Relaxed crystal structures

Hf2InB3 (P-3m1), relaxed in r2SCAN:
{"group": "P-3m1", "cell": {"a": 3.169, "c": 17.953}, "sites": [["Hf", "2c", 0, 0, 0.0971], ["Hf", "2c", 0, 0, 0.2865], ["B", "2d", "1/3", "2/3", -0.0001], ["B", "2d", "1/3", "2/3", 0.1932], ["B", "2d", "1/3", "2/3", 0.8063], ["In", "2d", "1/3", "2/3", 0.4259]]}

Hf2InB3 (C2/m), no spin, relaxed in r2SCAN:
{"group": "C2/m", "cell": {"a": 5.501, "b": 3.16, "c": 17.962, "beta": 93.41}, "sites": [["Hf", "4i", 0.0187, 0, 0.0972], ["Hf", "4i", 0.0553, 0, 0.2869], ["B", "4i", 0.6668, 0, 0], ["B", "4i", 0.7041, 0, 0.1935], ["B", "4i", 0.3706, 0, 0.1939], ["In", "4i", 0.747, 0, 0.4255]]}

LiTaB3 (P6/mmm), no spin, relaxed in r2SCAN:
{"group": "P6/mmm", "cell": {"a": 3.04, "c": 13.085}, "sites": [["Ta", "2e", 0, 0, 0.1283], ["Li", "2e", 0, 0, 0.375], ["B", "2c", "1/3", "2/3", 0], ["B", "4h", "1/3", "2/3", 0.2577]]}

Hf2HgB3 (P-3m1), relaxed in r2SCAN:
{"group": "P-3m1", "cell": {"a": 3.164, "c": 17.571}, "sites": [["Hf", "2c", 0, 0, 0.0992], ["Hf", "2c", 0, 0, 0.2926], ["B", "2d", "1/3", "2/3", -0.0001], ["B", "2d", "1/3", "2/3", 0.1975], ["B", "2d", "1/3", "2/3", 0.8019], ["Hg", "2d", "1/3", "2/3", 0.4293]]}
